Relaxed crystal structures

Tb8Cu3Te16 (P1), relaxed in r2SCAN+rVV10:
{"group": "P1", "cell": {"a": 8.182, "b": 9.789, "c": 9.777, "alpha": 101.55, "beta": 90.13, "gamma": 90.01}, "sites": [["Tb", "1a", 0, 0, 0], ["Tb", "1a", -0.002, 0.5005, 0.5015], ["Tb", "1a", 0.1111, 0.009, 0.4924], ["Tb", "1a", 0.117, 0.5109, 0.9984], ["Tb", "1a", 0.4942, 0.7618, 0.2387], ["Tb", "1a", 0.4963, 0.2629, 0.7454], ["Tb", "1a", 0.6089, 0.7546, 0.7565], ["Tb", "1a", 0.6159, 0.2487, 0.2449], ["Cu", "1a", 0.3612, 0.4961, 0.3305], ["Cu", "1a", 0.7425, 0.8479, 0.4901], ["Cu", "1a", 0.8632, 0.2668, 0.9127], ["Te", "1a", 0.146, 0.6844, 0.3136], ["Te", "1a", 0.1492, 0.1791, 0.8096], ["Te", "1a", 0.301, 0.5447, 0.7165], ["Te", "1a", 0.3038, 0.7961, 0.9588], ["Te", "1a", 0.3051, 0.2955, 0.461], ["Te", "1a", 0.3071, 0.0418, 0.2099], ["Te", "1a", 0.4564, 0.9448, 0.576], ["Te", "1a", 0.4652, 0.4421, 0.0688], ["Te", "1a", 0.6485, 0.0773, 0.9317], ["Te", "1a", 0.6472, 0.5826, 0.4369], ["Te", "1a", 0.8029, 0.4694, 0.7857], ["Te", "1a", 0.8024, 0.2231, 0.5302], ["Te", "1a", 0.8066, 0.7189, 0.0351], ["Te", "1a", 0.808, 0.9676, 0.2842], ["Te", "1a", 0.9644, 0.3186, 0.1768], ["Te", "1a", 0.9598, 0.8193, 0.6745]]}

Cu3InTe4 (P-4m2), relaxed in r2SCAN+rVV10:
{"group": "P-4m2", "cell": {"a": 4.251, "c": 11.994}, "sites": [["Cu", "1a", 0, 0, 0], ["Cu", "2f", 0.5, 0.5, 0.2311], ["In", "1d", 0, 0, 0.5], ["Te", "2g", 0, 0.5, 0.114], ["Te", "2g", 0, 0.5, 0.6521]]}

Cu2ScTe3 (C2/m), relaxed in r2SCAN+rVV10:
{"group": "C2/m", "cell": {"a": 20.527, "b": 3.985, "c": 7.317, "beta": 98.34}, "sites": [["Cu", "4i", 0.0462, 0, 0.1483], ["Cu", "4i", 0.2879, 0, 0.5796], ["Sc", "4i", 0.3481, 0, 0.9571], ["Te", "4i", 0.0791, 0, 0.8219], ["Te", "4i", 0.2513, 0, 0.2277], ["Te", "4i", 0.4146, 0, 0.6387]]}

La2CuTe4 (P21), relaxed in r2SCAN+rVV10:
{"group": "P2_1", "cell": {"a": 6.435, "b": 8.559, "c": 7.687, "beta": 90.33}, "sites": [["La", "2a", 0.0025, 0, 0.2281], ["La", "2a", 0.494, 0.882, 0.7619], ["Cu", "2a", 0.201, 0.6556, 0.4203], ["Te", "2a", 0.0071, 0.854, 0.6161], ["Te", "2a", 0.2479, 0.6901, 0.0902], ["Te", "2a", 0.2535, 0.1921, 0.9211], ["Te", "2a", 0.4847, 0.5327, 0.6202]]}

Cu3InTe4 (I-42m), relaxed in r2SCAN+rVV10:
{"group": "I-42m", "cell": {"a": 6.029, "c": 11.891}, "sites": [["Cu", "2a", 0, 0, 0], ["Cu", "4d", 0, 0.5, 0.25], ["In", "2b", 0, 0, 0.5], ["Te", "8i", 0.2303, 0.2303, 0.1345]]}
